Relaxed structures: Ia-3 Lu2O3(110) on Ia-3 Y2O3(110)

1 cell of Lu2O3(110) on 1 of Y2O3(110), with [1-1-1] along [1-1-1]; the film is strained by +3.4% and +3.4% in the plane and −2.6% along its normal. The learned potential PET-MAD placed the film on the substrate, for up to three pairs of terminations. DFT then relaxed up to 6 Å on each side of the interface, with the rest of the substrate held and the rest of the film rigid, and the same atoms of each slab alone.

The strained slab of Ia-3 Lu2O3(110) alone (40 Lu and 60 O atoms), relaxed in r2SCAN+rVV10:
100
Lattice="9.167 0 0 -3.0557 8.6428 0 0 0 30.24" pbc="T T F"
O -0.641 8.562 7.002
O 2.183 6.502 7.073
Lu 4.29 6.74 7.243
O -0.253 2.625 7.275
O 6.444 6.167 7.321
Lu 7.641 4.312 7.419
Lu 1.452 8.597 7.398
O 6.84 0.052 7.606
Lu 1.781 1.887 7.56
O 4.001 2.052 7.599
Lu -1.387 7.384 8.633
O 6.577 3.257 8.819
Lu 7.881 1.41 8.903
O -0.499 5.274 8.918
O 3.994 5.571 8.907
Lu 1.724 5.651 8.998
O 0.871 0.779 9.147
O 2.091 3.474 9.117
Lu 4.336 3.358 9.218
O 0.813 7.754 9.209
O 7.015 0.003 10.46
O 6.796 6.677 10.531
Lu 7.384 4.473 10.592
O 3.782 1.818 10.711
Lu 1.521 2.167 10.792
O -0.722 2.503 10.847
Lu 4.587 6.5 10.809
O 2.372 6.304 11.02
Lu 1.771 8.507 11.005
O 5.247 4.329 11.09
Lu 7.852 0.936 12.32
O 2.202 3.558 12.361
O -0.823 5.169 12.371
O 1.018 0.846 12.48
Lu 4.373 2.945 12.538
Lu -1.711 7.304 12.538
O 0.458 7.725 12.595
O 5.676 1.1 12.712
O 5.144 7.429 12.704
Lu 1.321 5.557 12.755
O 5.401 4.228 13.987
O 8.204 2.182 14.069
Lu 1.333 2.342 14.08
O 2.609 6.636 14.205
Lu 4.591 0.007 14.301
Lu -1.523 4.329 14.3
O 3.511 2.026 14.397
Lu 4.788 6.315 14.52
O -2.081 6.475 14.532
O 0.721 4.43 14.612
Lu 4.803 3.103 15.846
O 0.973 1.229 15.897
O 0.447 7.557 15.888
O 5.665 0.932 16.007
Lu 7.834 1.355 16.064
Lu 1.745 5.713 16.064
O 5.102 7.813 16.119
O 6.946 3.491 16.231
O 3.921 5.099 16.239
Lu -1.733 7.721 16.28
O 0.879 4.316 17.513
Lu 4.358 0.139 17.606
O 3.745 2.356 17.595
O 6.847 6.147 17.73
Lu 1.534 2.167 17.827
Lu 4.586 6.491 17.826
O 2.326 6.833 17.923
Lu -1.292 4.198 18.048
O 2.186 0.019 18.14
O -0.676 1.98 18.058
O 5.311 0.849 19.43
Lu 1.731 5.24 19.391
O 5.266 7.909 19.415
Lu 4.398 2.984 19.583
O 6.574 3.401 19.65
O 4.081 5.169 19.55
Lu -1.715 7.258 19.603
Lu 7.425 1.274 19.792
O 2.073 3.066 19.803
O -0.449 5.42 19.765
O 2.129 6.548 21.077
O -0.626 8.534 21.074
Lu 4.436 6.689 21.175
O -0.46 2.368 21.312
Lu 4.639 0.037 21.456
Lu 7.596 4.4 21.521
O 6.589 6.383 21.468
O 4.062 2.203 21.605
Lu 1.738 2.029 21.744
O 6.884 0.144 21.766
O -0.35 5.421 22.886
O 4.046 5.576 22.947
Lu -1.138 7.489 22.862
Lu 7.913 1.449 23
Lu 1.735 5.733 23.009
O 6.528 3.128 23.078
O 0.691 0.621 23.24
O 2.204 3.549 23.158
Lu 4.368 3.563 23.173
O 0.969 7.802 23.318

The interface (40 Lu, 120 O and 40 Y atoms), relaxed in r2SCAN+rVV10:
200
Lattice="9.167 0 0 -3.0557 8.6428 0 0 0 50.4" pbc="T T F"
O 5.155 0.825 7.68
Y 1.737 5.123 7.727
O 5.423 8.007 7.693
O 3.927 5.138 7.767
Y 4.38 2.929 7.928
O -0.431 5.522 7.889
Y -1.753 7.263 7.941
O 2.05 3.072 8.013
Y 7.308 1.183 8.101
O 6.492 3.27 8.075
Y 4.395 6.605 9.305
O -0.757 8.548 9.305
O 2.039 6.404 9.436
O -0.489 2.272 9.59
Y -1.496 4.283 9.556
Y 1.501 8.625 9.623
O 6.604 6.33 9.712
Y 1.686 2.013 9.908
O 6.793 0.095 9.959
O 4.019 2.173 9.951
O 4.067 5.609 11.349
Y -1.328 7.403 11.322
O 6.594 3.25 11.37
Y 7.82 1.367 11.533
O -0.473 5.261 11.453
O 2.052 3.471 11.619
Y 1.728 5.679 11.552
O 0.85 0.788 11.708
O 0.835 7.836 11.694
Y 4.398 3.394 11.773
O 3.917 8.638 13.082
Y 7.441 4.462 13.158
O -2.329 6.713 13.164
O 3.783 1.839 13.32
Y 1.528 2.161 13.402
Y 4.583 6.482 13.402
O -0.727 2.482 13.483
O 2.329 6.251 13.639
Y 1.726 8.502 13.645
O 5.25 4.326 13.721
Y 7.838 0.94 15.03
O 2.194 3.515 15.109
O -0.862 5.123 15.117
O 0.994 0.853 15.19
Y 4.385 2.96 15.273
Y -1.726 7.282 15.273
O 5.638 1.08 15.437
O 5.117 7.377 15.428
O 0.473 7.704 15.355
Y 1.329 5.542 15.516
O 5.385 4.231 16.825
O 8.173 2.119 16.906
Y 1.329 2.301 16.901
Y 4.583 0 17.144
Y -1.528 4.321 17.144
O 2.583 6.624 17.063
O 3.529 2.018 17.225
Y 4.782 6.342 17.387
O -2.061 6.524 17.382
O 0.727 4.412 17.463
Y 4.782 3.101 18.772
O 5.638 0.939 18.933
O 0.994 1.265 18.86
O 0.473 7.563 18.851
Y 7.838 1.361 19.015
Y 1.726 5.683 19.015
O 5.117 7.789 19.098
O 6.973 3.52 19.171
O 3.917 5.128 19.179
Y -1.726 7.703 19.258
Y 4.385 0.142 20.646
O 0.863 4.32 20.57
O 3.787 2.395 20.653
O 6.84 6.164 20.805
Y 1.529 2.165 20.882
Y 4.585 6.483 20.889
O 2.329 6.803 20.976
O 8.442 1.931 21.122
Y -1.327 4.184 21.125
O 2.197 0.008 21.211
Y 1.727 5.265 22.525
O 5.246 0.8 22.611
O 5.256 7.839 22.594
O 4.052 5.183 22.685
Y 4.386 2.965 22.762
O 6.586 3.386 22.832
Y -1.723 7.285 22.762
O 2.057 3.056 22.908
O -0.475 5.403 22.92
Y 7.436 1.222 22.999
O -0.721 8.53 24.331
O 2.054 6.427 24.424
Y 4.389 6.633 24.394
Y 4.587 0.001 24.646
O -0.485 2.296 24.564
Y 7.637 4.324 24.62
O 6.603 6.365 24.738
O 6.85 0.112 24.947
Y 1.725 2.007 24.855
O 4.046 2.215 24.87
Lu -1.319 7.407 26.217
O 6.547 3.206 26.295
O 4.009 5.536 26.292
Lu 7.847 1.375 26.434
O -0.462 5.264 26.404
O 2.056 3.491 26.541
Lu 1.715 5.665 26.455
O 0.844 0.763 26.62
O 0.824 7.78 26.627
Lu 4.361 3.393 26.675
O 3.933 8.619 27.888
Lu 7.397 4.446 27.983
O 6.788 6.661 27.965
O 3.772 1.81 28.117
Lu 1.519 2.147 28.211
Lu 4.579 6.472 28.21
O -0.726 2.485 28.296
Lu 1.758 8.493 28.439
O 5.218 4.329 28.524
O 2.369 6.288 28.452
Lu 7.853 0.916 29.748
O 2.187 3.527 29.804
O -0.852 5.155 29.805
O 0.992 0.832 29.917
Lu 4.356 2.924 29.972
Lu -1.726 7.279 29.967
O 0.458 7.692 30.033
O 5.656 1.076 30.142
O 5.148 7.402 30.135
Lu 1.301 5.539 30.191
O 5.389 4.209 31.418
O 8.192 2.162 31.5
Lu 1.321 2.323 31.511
O 2.597 6.616 31.637
Lu 7.632 4.309 31.731
Lu 1.523 8.631 31.733
O 3.499 2.007 31.828
O 0.709 4.41 32.044
Lu 4.777 6.295 31.951
O -2.093 6.455 31.963
O 0.961 1.209 33.328
Lu 4.791 3.083 33.277
O 0.435 7.537 33.32
O 5.654 0.913 33.438
Lu 7.822 1.335 33.495
Lu 1.733 5.693 33.495
O 5.09 7.793 33.55
O 6.934 3.471 33.662
O 3.909 5.08 33.67
Lu -1.745 7.701 33.712
O 0.867 4.297 34.944
Lu 4.346 0.119 35.037
O 3.733 2.337 35.026
O 6.835 6.127 35.161
Lu 1.522 2.148 35.258
Lu 4.574 6.471 35.258
O 2.314 6.813 35.354
O -0.688 1.96 35.489
Lu -1.304 4.179 35.479
O 2.174 0 35.571
Lu 1.728 5.238 36.804
O 5.246 7.86 36.844
O 5.276 0.828 36.854
Lu 4.388 2.963 37.022
O 4.062 5.148 36.964
Lu -1.75 7.247 37.021
O 6.557 3.384 37.079
Lu 7.42 1.216 37.239
O 2.077 3.088 37.188
O -0.447 5.402 37.196
O -0.74 8.535 38.471
O 2.073 6.467 38.56
Lu 4.361 6.645 38.584
O -0.459 2.297 38.719
Lu 7.63 4.297 38.797
Lu 1.526 8.633 38.774
O 6.547 6.313 38.874
Lu 1.735 1.954 38.987
O 6.823 0.112 39.131
O 4.027 2.143 39.052
O 3.987 5.486 40.389
Lu -1.355 7.349 40.388
O 6.538 3.213 40.453
O -0.485 5.254 40.476
Lu 1.682 5.637 40.612
Lu 7.847 1.394 40.72
O 2.064 3.419 40.691
O 0.838 7.772 40.691
O 0.86 0.771 40.775
Lu 4.36 3.28 40.999
O 6.723 6.602 42.039
O 3.869 8.604 42.023
Lu 7.288 4.445 42.073
Lu 1.504 2.122 42.206
Lu 4.547 6.38 42.226
O 3.646 1.617 42.34
O -0.51 2.767 42.375
Lu 1.84 8.431 42.375
O 5.229 4.378 42.637
O 2.31 6.347 42.551

The strained slab of Ia-3 Lu2O3(110) alone (40 Lu and 60 O atoms), relaxed in r2SCAN+rVV10:
100
Lattice="9.167 0 0 -3.0557 8.6428 0 0 0 30.24" pbc="T T F"
O 3.938 5.637 6.998
O 6.45 2.996 7.092
Lu -1.161 7.434 7.142
O -0.458 5.398 7.166
O 0.772 0.683 7.265
Lu 7.888 1.445 7.305
Lu 1.761 5.673 7.306
O 2.153 3.619 7.429
O 0.837 7.781 7.36
Lu 4.36 3.554 7.451
O 7.004 0.03 8.516
Lu 7.424 4.454 8.562
O -2.354 6.681 8.678
O 3.8 1.838 8.812
Lu 1.6 2.133 8.785
Lu 4.583 6.522 8.84
O -0.686 2.487 8.972
Lu 1.764 8.55 9.109
O 5.177 4.398 9.198
O 2.401 6.338 9.207
Lu 7.884 0.915 10.476
O 2.189 3.518 10.5
O -0.865 5.131 10.468
O 0.992 0.829 10.607
Lu 4.342 2.937 10.668
Lu -1.72 7.284 10.681
O 0.449 7.708 10.708
O 5.675 1.085 10.835
O 5.14 7.426 10.822
Lu 1.294 5.526 10.88
O 5.389 4.209 12.099
O 8.192 2.163 12.181
Lu 1.322 2.323 12.192
O 2.597 6.617 12.318
Lu 7.633 4.31 12.412
Lu 1.524 8.631 12.414
O 3.5 2.007 12.509
Lu 4.777 6.295 12.633
O -2.093 6.456 12.644
O 0.709 4.41 12.725
O 0.961 1.21 14.009
Lu 4.791 3.084 13.958
O 0.435 7.538 14.001
O 5.654 0.913 14.119
Lu 7.822 1.336 14.177
Lu 1.734 5.693 14.177
O 5.091 7.793 14.232
O 6.935 3.471 14.343
O 3.909 5.08 14.351
Lu -1.744 7.701 14.393
O 0.868 4.297 15.625
Lu 4.346 0.119 15.718
O 3.734 2.337 15.707
O 6.836 6.128 15.842
Lu 1.523 2.148 15.939
Lu 4.574 6.472 15.939
O 2.315 6.814 16.036
O -0.687 1.961 16.171
Lu -1.304 4.179 16.16
O 2.174 0 16.253
O 5.277 0.829 17.535
Lu 1.729 5.238 17.485
O 5.247 7.86 17.525
O 4.062 5.148 17.645
Lu 4.389 2.963 17.703
Lu -1.75 7.248 17.703
O 6.557 3.385 17.76
Lu 7.42 1.216 17.92
O 2.077 3.089 17.869
O -0.447 5.402 17.877
O 2.074 6.467 19.241
O -0.739 8.536 19.152
Lu 4.362 6.646 19.265
O -0.459 2.298 19.4
Lu 7.631 4.298 19.478
Lu 1.527 8.633 19.456
O 6.548 6.313 19.555
Lu 1.736 1.954 19.668
O 4.028 2.144 19.733
O 6.824 0.112 19.813
O 6.538 3.213 21.134
O 3.988 5.486 21.07
Lu -1.355 7.349 21.069
O -0.484 5.254 21.157
Lu 1.683 5.637 21.293
Lu 7.848 1.395 21.401
O 2.064 3.419 21.372
O 0.838 7.772 21.373
O 0.86 0.771 21.456
Lu 4.36 3.281 21.681
O 6.723 6.603 22.721
O 3.87 8.604 22.705
Lu 7.289 4.445 22.754
Lu 1.505 2.122 22.887
Lu 4.548 6.381 22.907
O 3.646 1.618 23.022
O -0.51 2.767 23.056
Lu 1.841 8.431 23.056
O 2.311 6.347 23.232
O 5.229 4.379 23.318

The interface (40 Lu, 120 O and 40 Y atoms), relaxed in r2SCAN+rVV10:
200
Lattice="9.167 0 0 -3.0557 8.6428 0 0 0 48" pbc="T T F"
O 5.155 0.825 6.55
Y 1.737 5.123 6.597
O 3.927 5.138 6.637
O 5.423 8.007 6.564
Y 4.38 2.929 6.798
O -0.431 5.522 6.76
Y -1.753 7.263 6.812
O 2.05 3.072 6.884
O 6.492 3.27 6.946
Y 7.308 1.183 6.971
Y 4.395 6.605 8.176
O -0.757 8.548 8.176
O 2.039 6.404 8.307
Y -1.496 4.283 8.427
O -0.489 2.272 8.461
Y 1.501 8.625 8.494
O 6.604 6.33 8.582
O 6.793 0.095 8.829
Y 1.686 2.013 8.779
O 4.019 2.173 8.822
O 6.594 3.25 10.24
O 4.067 5.609 10.219
Y -1.328 7.403 10.192
O -0.473 5.261 10.324
Y 7.82 1.367 10.403
Y 1.728 5.679 10.423
O 2.052 3.471 10.489
O 0.85 0.788 10.578
Y 4.398 3.394 10.644
O 0.835 7.836 10.565
Y 7.441 4.462 12.029
O -2.329 6.713 12.034
O 3.917 8.638 11.953
O 3.783 1.839 12.191
Y 1.528 2.161 12.272
Y 4.583 6.482 12.272
O -0.727 2.482 12.354
O 2.329 6.251 12.51
Y 1.726 8.502 12.515
O 5.25 4.326 12.591
Y 7.838 0.94 13.9
O 2.194 3.515 13.98
O -0.862 5.123 13.988
O 0.994 0.853 14.061
Y 4.385 2.96 14.143
Y -1.726 7.282 14.143
O 0.473 7.704 14.226
O 5.638 1.08 14.307
O 5.117 7.377 14.299
Y 1.329 5.542 14.387
O 5.385 4.231 15.695
O 8.173 2.119 15.777
Y 1.329 2.301 15.771
O 2.583 6.624 15.933
Y 4.583 0 16.015
Y -1.528 4.321 16.015
O 3.529 2.018 16.096
O 0.727 4.412 16.334
Y 4.782 6.342 16.258
O -2.061 6.524 16.253
Y 4.782 3.101 17.643
O 0.994 1.265 17.73
O 0.473 7.563 17.722
O 5.638 0.939 17.803
Y 7.838 1.361 17.886
Y 1.726 5.683 17.886
O 6.973 3.52 18.041
O 3.917 5.128 18.05
O 5.117 7.789 17.968
Y -1.726 7.703 18.129
O 0.863 4.328 19.436
Y 4.383 0.137 19.524
O 3.764 2.379 19.494
O 6.851 6.172 19.684
Y 1.514 2.17 19.753
Y 4.594 6.494 19.762
O 2.329 6.809 19.843
O 8.438 1.924 19.976
Y -1.33 4.186 19.987
O 2.197 0.014 20.137
Y 1.71 5.275 21.387
O 5.252 0.788 21.495
O 4.013 5.19 21.535
O 5.294 7.809 21.465
Y 4.374 2.983 21.566
O 6.576 3.394 21.67
Y -1.701 7.268 21.681
O 1.992 3.064 21.776
O -0.47 5.414 21.768
Y 7.46 1.199 21.854
Y 4.395 6.547 23.277
O -0.503 2.291 23.359
O 2.005 6.391 23.402
O -0.64 8.389 23.426
O 3.952 2.241 23.543
Y -1.494 4.298 23.457
Y 4.672 0.091 23.563
O 6.568 6.306 23.622
Y 1.641 1.855 23.684
O 3.857 8.631 23.735
O 6.638 3.238 25.075
O 4.017 5.256 25.119
Lu 1.768 5.19 25.175
Lu -1.539 7.383 25.23
O 0.459 0.603 25.343
O -0.425 5.29 25.292
Lu 7.5 1.194 25.41
Lu 4.535 3.077 25.419
O 2.136 3.073 25.496
O 5.128 0.968 25.619
Lu 7.425 4.331 26.844
O 2.119 6.226 26.921
O -0.401 8.469 26.856
Lu 1.298 1.679 27.05
O 6.626 6.46 26.973
Lu 4.442 6.111 27.087
O 4.087 8.289 27.121
O 8.328 2.337 27.199
O 5.279 3.99 27.301
Lu 1.797 8.383 27.317
O 2.203 3.124 28.484
O -0.656 5.085 28.589
Lu -1.256 7.291 28.58
Lu 7.658 0.96 28.803
O 5.415 1.307 28.762
Lu 1.549 5.273 28.847
O 0.753 0.619 28.907
Lu 4.368 3.264 29.078
O 3.747 5.48 29.077
O 0.905 7.417 29.153
Lu 1.347 2.194 30.371
O -2.201 6.604 30.422
O 3.941 8.214 30.412
O 8.181 2.284 30.531
Lu 4.826 0.184 30.589
O 5.686 4.047 30.646
Lu -1.313 4.468 30.589
O 3.523 2.03 30.764
O 0.999 4.343 30.756
Lu 4.823 6.216 30.806
O 0.742 7.544 32.038
Lu 7.866 0.787 32.131
O 0.995 0.948 32.12
O 3.534 5.137 32.257
O 5.688 1.103 32.448
Lu 4.608 3.122 32.353
Lu -1.501 7.444 32.351
O -0.942 5.298 32.583
Lu 1.355 5.458 32.571
O 5.422 7.343 32.663
Lu 4.396 0.027 33.897
O 8.226 1.901 33.948
O 5.697 4.216 33.94
Lu 1.365 1.775 34.115
O 3.533 2.197 34.058
Lu 4.398 6.06 34.115
O 1.041 3.96 34.17
Lu -1.291 4.052 34.332
O 2.222 6.673 34.29
O -0.803 8.282 34.282
O 5.454 0.773 35.646
O 5.264 7.456 35.564
Lu 4.841 2.991 35.657
O -0.704 5.626 35.781
Lu 7.665 0.963 35.878
Lu 1.557 5.282 35.878
O 3.817 4.94 35.974
O 0.708 1.15 36.109
Lu -1.731 7.574 36.099
O 7.013 3.11 36.191
Lu 4.412 6.532 37.442
O 3.888 2.281 37.482
O 0.877 3.864 37.467
Lu 4.8 0.146 37.634
O 2.062 6.604 37.602
Lu -1.309 4.514 37.654
O -0.43 8.372 37.701
Lu 1.774 1.855 37.843
O 6.592 6.353 37.816
O 7.126 0.064 37.854
O 6.769 3.239 39.125
O 4.014 5.225 39.128
Lu 1.707 5.083 39.226
O 0.492 0.762 39.363
Lu 4.559 3.092 39.508
O -0.446 5.389 39.519
Lu -1.453 7.372 39.573
O 5.137 0.926 39.656
Lu 7.461 1.101 39.795
O 2.315 2.986 39.818
Lu 7.281 4.283 40.913
O 6.494 6.351 40.937
O 2.097 6.196 40.998
O 2.671 0.002 41.129
Lu 1.286 1.68 41.051
Lu 4.408 6.039 41.06
Lu 1.775 8.209 41.224
O 3.939 8.224 41.21
O -0.659 2.509 41.292
O 5.174 3.97 41.369
